Relaxed point defects in AsInBeAl2Se4 (P1)

Each is one defect in a periodic cell, named by the atoms that it adds and removes. Nearby atoms may have rearranged, and its site needn't be the most stable one. Unless it was free, the lattice is the bulk crystal's, which may come from another functional.

N in place of one Se atom (Al12As6Be6In6NSe23, charge -1), loosely relaxed in r2SCAN:
54
Lattice="2.1621 -10.2107 0.0389 -9.1154 -5.1007 -0.0189 -2.367 -5.0724 -12.4709" pbc="T T T"
Be -3.677 -12.664 -12.293
Be -10.493 -12.166 -11.949
Be -5.945 -17.293 -11.838
Se -1.671 -11.717 -11.447
Se -3.849 -16.735 -11.271
Se -8.389 -11.576 -11.33
In -4.659 -8.674 -10.682
In -7.014 -13.709 -10.593
In -0.187 -13.685 -10.59
Se -6.841 -18.22 -9.972
Se -4.547 -13.136 -10.046
Se -2.199 -8.016 -10.047
Se -8.125 -14.731 -8.466
Se -5.771 -9.646 -8.529
Se -3.464 -4.535 -8.516
Al -6.924 -16.766 -8.064
Al -4.597 -11.703 -8.138
Al -2.28 -6.578 -8.121
Se -9.059 -11.454 -7.572
Se -2.263 -11.479 -7.552
Se -6.745 -6.349 -7.578
Be -5.701 -8.215 -6.805
Be -8.018 -13.297 -6.749
Be -1.232 -13.334 -6.743
As -5.883 -12.618 -6.261
As -3.579 -7.555 -6.294
As 0.886 -12.65 -6.223
In -4.598 -14.767 -5.667
In -9.061 -9.665 -5.696
In -2.278 -9.69 -5.671
Se -6.658 -9.031 -4.915
Se 0.112 -9.033 -4.861
Se -4.36 -3.963 -4.895
Al -3.379 -6.085 -4.355
Al 1.07 -11.159 -4.296
Al -5.626 -11.119 -4.333
Se -7.925 -5.68 -3.606
Se -1.124 -5.662 -3.577
Se -3.376 -10.721 -3.514
Se -6.957 -12.176 -2.577
Se -0.203 -12.099 -2.455
Se -4.527 -7.194 -2.502
Al -5.881 -14.238 -1.784
Al -1.284 -3.994 -1.798
Al -3.172 -9.111 -1.584
Se -3.617 -13.707 -1.175
Se -8.108 -8.583 -1.236
N -1.543 -8.889 -0.809
Al -7.038 -10.678 -0.629
Al -0.466 -10.346 -0.572
Al -4.716 -5.592 -0.647
As -4.69 -10.35 -0.058
As 1.977 -10.314 -0.055
As -2.361 -5.376 -0.109

N in place of one Se atom (Al12As6Be6In6NSe23, charge +1), loosely relaxed in r2SCAN:
54
Lattice="2.1621 -10.2107 0.0389 -9.1154 -5.1007 -0.0189 -2.367 -5.0724 -12.4709" pbc="T T T"
Be -3.565 -12.722 -12.412
Be -5.904 -17.345 -11.868
Be -10.474 -12.169 -11.934
Se -1.698 -11.717 -11.548
Se -3.867 -16.673 -11.265
Se -8.402 -11.555 -11.296
In -7.089 -13.735 -10.599
In -0.217 -13.704 -10.569
In -4.687 -8.606 -10.619
Se -4.622 -12.992 -10.161
Se -6.881 -18.19 -10.006
Se -2.213 -8.015 -10.041
Se -8.161 -14.739 -8.464
Se -1.367 -14.736 -8.485
Se -5.846 -9.626 -8.52
Al -6.928 -16.763 -8.057
Al -4.595 -11.649 -8.146
Al -2.293 -6.559 -8.117
Se -2.263 -11.46 -7.573
Se -9.072 -11.44 -7.57
Se -6.756 -6.323 -7.587
Be -8.027 -13.287 -6.757
Be -5.714 -8.194 -6.795
Be -1.246 -13.323 -6.746
As -5.883 -12.62 -6.286
As -3.589 -7.545 -6.289
As 0.878 -12.658 -6.222
In -4.584 -14.758 -5.661
In -9.051 -9.662 -5.679
In -2.256 -9.669 -5.681
Se -6.654 -9.015 -4.897
Se -4.357 -3.949 -4.887
Se 0.126 -9.028 -4.85
Al -5.603 -11.108 -4.363
Al 1.09 -11.164 -4.301
Al -3.376 -6.077 -4.348
Se -7.901 -5.698 -3.606
Se -1.115 -5.688 -3.557
Se -3.343 -10.754 -3.542
Se -6.926 -12.195 -2.615
Se -0.198 -12.15 -2.46
Se -4.51 -7.219 -2.488
Al -5.838 -14.244 -1.805
Al -1.205 -4.006 -1.809
Al -3.147 -9.149 -1.636
Se -3.555 -13.724 -1.186
Se -8.059 -8.574 -1.235
N -1.505 -8.937 -0.871
Al -6.989 -10.703 -0.697
Al -0.421 -10.401 -0.634
Al -4.715 -5.655 -0.631
As -4.658 -10.369 -0.066
As 2.002 -10.301 -0.063
As -2.347 -5.352 -0.033

N in place of one Se atom (Al12As6Be6In6NSe23, atomic moments summing to 0.6 μB), loosely relaxed in r2SCAN:
54
Lattice="2.1621 -10.2107 0.0389 -9.1154 -5.1007 -0.0189 -2.367 -5.0724 -12.4709" pbc="T T T"
Be -3.613 -12.684 -12.363
Be -10.494 -12.17 -11.928
Be -5.93 -17.317 -11.845
Se -1.684 -11.723 -11.491
Se -3.863 -16.702 -11.264
Se -8.404 -11.571 -11.297
In -7.071 -13.733 -10.587
In -0.203 -13.701 -10.568
In -4.674 -8.637 -10.632
Se -4.595 -13.072 -10.089
Se -6.861 -18.213 -9.98
Se -2.208 -8.024 -10.03
Se -8.152 -14.742 -8.455
Se -5.818 -9.645 -8.517
Se -3.505 -4.535 -8.511
Al -6.931 -16.77 -8.054
Al -4.601 -11.679 -8.119
Al -2.293 -6.571 -8.108
Se -9.071 -11.453 -7.563
Se -2.267 -11.471 -7.553
Se -6.756 -6.339 -7.578
Be -5.714 -8.209 -6.794
Be -8.032 -13.297 -6.744
Be -1.244 -13.332 -6.736
As -5.893 -12.625 -6.26
As -3.591 -7.555 -6.285
As 0.876 -12.656 -6.216
In -4.6 -14.768 -5.654
In -9.065 -9.668 -5.681
In -2.274 -9.681 -5.668
Se -6.665 -9.023 -4.899
Se -4.367 -3.96 -4.885
Se 0.111 -9.037 -4.844
Al 1.071 -11.167 -4.289
Al -5.626 -11.113 -4.339
Al -3.385 -6.083 -4.347
Se -7.921 -5.695 -3.596
Se -1.128 -5.677 -3.555
Se -3.369 -10.737 -3.52
Se -6.952 -12.187 -2.587
Se -4.526 -7.208 -2.489
Se -0.211 -12.129 -2.446
Al -5.865 -14.244 -1.788
Al -1.25 -4.003 -1.794
Al -3.168 -9.129 -1.606
Se -3.591 -13.722 -1.167
Se -8.093 -8.582 -1.224
N -1.526 -8.912 -0.835
Al -7.016 -10.689 -0.656
Al -0.444 -10.374 -0.598
Al -4.727 -5.632 -0.626
As -4.676 -10.363 -0.057
As 1.988 -10.31 -0.052
As -2.364 -5.368 -0.056
